Relaxed structures from a DFT study of one Rh atom on free-standing monolayer 1H-NbS2 with two S vacancies, one in each face and as close as they can be

They can include metastable forms and reference structures, such as a clean host or a free molecule. Learned potentials proposed many of the starting structures, and made any amorphous part.

A slab (Nb16RhS30, net moment 2 μB), relaxed in rev-vdW-DF2:
47
Lattice="13.3287 0 0 -6.6643 11.543 0 0 0 17" pbc="T T F"
S -1.64 2.909 6.892
S 1.635 2.879 6.921
S 4.986 2.885 6.917
S 8.33 2.886 6.895
S -3.312 5.787 6.925
S -0.001 5.769 6.946
S 3.309 5.785 6.929
S 6.658 5.782 6.915
S -4.982 8.686 6.924
S -1.673 8.661 6.944
S 1.667 8.659 6.946
S 4.987 8.687 6.919
S -3.351 11.516 6.926
S -0.004 11.517 6.926
S 3.326 11.509 6.891
Nb 11.472 1.072 8.435
Nb 5.047 0.979 8.482
Nb 8.293 0.994 8.471
Nb 1.833 1.055 8.501
Nb 6.677 3.842 8.476
Nb -0.001 3.877 8.517
Nb 3.361 3.872 8.482
Nb 9.949 3.865 8.471
Nb -1.641 6.749 8.521
Nb 1.637 6.749 8.521
Nb 4.992 6.696 8.481
Nb 8.34 6.681 8.481
Nb 6.667 9.426 8.496
Nb -3.296 9.599 8.526
Nb -0.002 9.589 8.521
Nb 3.307 9.606 8.516
Rh 13.297 0.015 9.687
S 4.999 2.892 10.041
S 8.326 2.888 10.048
S 6.659 5.768 10.042
S 3.34 0.014 10.084
S 6.671 0.003 10.058
S 9.998 0.017 10.06
S 1.675 2.887 10.084
S 11.648 2.876 10.06
S -0.002 5.759 10.1
S 3.33 5.773 10.059
S 9.997 5.764 10.057
S 5.002 8.65 10.082
S 8.322 8.643 10.082
S -1.674 8.662 10.109
S 1.676 8.665 10.099

A slab (Nb16RhS30, net moment 2 μB), relaxed in rev-vdW-DF2:
47
Lattice="13.3287 0 0 -6.6643 11.543 0 0 0 17" pbc="T T F"
S 1.644 3.017 6.63
S 6.75 -0.001 6.799
S 10.016 0.031 6.827
S 5.032 2.92 6.777
S -1.7 2.95 6.809
S 8.358 2.91 6.853
S -0.014 5.886 6.865
S 3.411 5.875 6.863
S 1.714 8.73 6.883
S -3.317 5.819 6.953
S 6.711 5.8 6.971
S -1.732 8.738 6.994
S 5.18 8.791 7.034
S -3.254 11.477 7.02
S -4.981 8.679 7.179
Rh 6.29 11.167 7.157
Nb 1.522 0.977 7.928
Nb 5.207 1.013 8.321
Nb 0.014 3.919 8.323
Nb 3.346 3.862 8.3
Nb 8.318 0.999 8.427
Nb 11.513 1.137 8.409
Nb 6.721 3.776 8.444
Nb 1.712 6.815 8.427
Nb 9.964 3.87 8.463
Nb 5.057 6.738 8.519
Nb -1.653 6.795 8.514
Nb 0.014 9.642 8.471
Nb 3.384 9.661 8.464
Nb 8.374 6.66 8.608
Nb -3.327 9.557 8.748
Nb 6.829 9.429 8.96
S 1.666 2.769 9.736
S 4.918 2.834 9.918
S -4.971 11.187 9.937
S 6.662 0.049 10.014
S 10.047 0.04 10.014
S -1.572 2.932 9.997
S 8.356 2.87 10.036
S 0.064 5.747 9.967
S 3.335 5.708 9.963
S 1.711 8.691 10.023
S -3.23 5.693 10.088
S 6.639 5.672 10.069
S -1.567 8.674 10.146
S 4.948 8.637 10.197
S 8.494 8.355 10.37

A slab (Nb16RhS30, net moment 2 μB), relaxed in rev-vdW-DF2:
47
Lattice="13.3287 0 0 -6.6643 11.543 0 0 0 17" pbc="T T F"
S 3.314 0.012 6.836
S 6.664 0.022 6.818
S 10.014 0.013 6.828
S 1.683 2.845 6.767
S 11.642 2.848 6.764
S -0.006 5.802 6.829
S 3.382 5.781 6.82
S 9.938 5.781 6.822
S 4.997 2.886 6.862
S 8.327 2.886 6.859
S 6.662 5.803 6.925
S -1.675 8.682 6.852
S 1.669 8.677 6.852
S 5.031 8.679 6.914
S 8.292 8.68 6.906
Rh 6.662 10.23 7.772
Nb 1.619 0.953 8.281
Nb 11.703 0.958 8.276
Nb 0.001 3.814 8.327
Nb 5.06 0.955 8.418
Nb 8.274 0.96 8.413
Nb 6.667 3.8 8.45
Nb 3.325 3.878 8.385
Nb 10.001 3.875 8.384
Nb -1.723 6.718 8.387
Nb 1.711 6.712 8.386
Nb -3.385 9.619 8.397
Nb 3.377 9.624 8.395
Nb -0.002 9.66 8.401
Nb 4.969 6.706 8.468
Nb 8.357 6.713 8.469
S 3.178 0.04 9.929
S 10.151 0.038 9.93
S 1.618 2.79 9.893
S 11.708 2.791 9.893
S -0.005 5.751 9.904
S -1.664 8.665 9.944
S 1.66 8.661 9.943
S 6.668 0.006 10.013
S 4.949 2.872 9.971
S 8.376 2.869 9.972
S 3.302 5.725 10.006
S 10.02 5.723 10.005
S 6.662 5.765 10.002
Nb 6.661 9.925 9.987
S -4.8 8.568 10.236
S 4.793 8.568 10.231

A slab (Nb16RhS30, net moment 2 μB), relaxed in rev-vdW-DF2:
47
Lattice="13.3287 0 0 -6.6643 11.543 0 0 0 17" pbc="T T F"
S -1.637 3.008 6.812
S 3.231 11.439 6.812
S 8.3 2.891 6.895
S 1.631 2.811 7.009
S 4.965 2.87 6.996
S -3.326 5.798 6.963
S -0.001 5.785 6.993
S 3.315 5.77 6.982
S 6.651 5.79 6.996
S 1.644 8.634 6.993
S -5.008 8.698 7.046
S -1.692 8.661 7.005
S 5.036 8.707 7.009
S -3.383 11.513 7.046
S -0.03 11.508 6.964
Nb 11.39 1.108 8.187
Nb 8.292 0.997 8.473
Nb 6.708 3.812 8.526
Nb 9.937 3.847 8.473
Nb 0.004 3.873 8.536
Nb 3.34 3.871 8.549
Nb 4.973 6.698 8.549
Nb 3.303 9.586 8.536
Nb 5.058 0.95 8.557
Nb -1.667 6.743 8.573
Nb 1.642 6.736 8.574
Nb 8.361 6.67 8.557
Nb -3.284 9.579 8.621
Nb -0.018 9.597 8.573
Nb 1.794 1.014 8.661
Nb 6.674 9.465 8.66
Rh 13.084 0.13 9.683
S 10.064 0.024 9.997
S 11.665 2.798 9.996
S 6.715 0 10.109
S 4.993 2.889 10.09
S 8.343 2.867 10.082
S -0.006 5.741 10.135
S 10.012 5.71 10.109
S 3.33 5.761 10.127
S 6.649 5.757 10.09
S 1.68 8.66 10.135
S 3.356 0.007 10.188
S 1.66 2.901 10.16
S -1.653 8.639 10.184
S 4.973 8.638 10.16
S 8.326 8.616 10.188
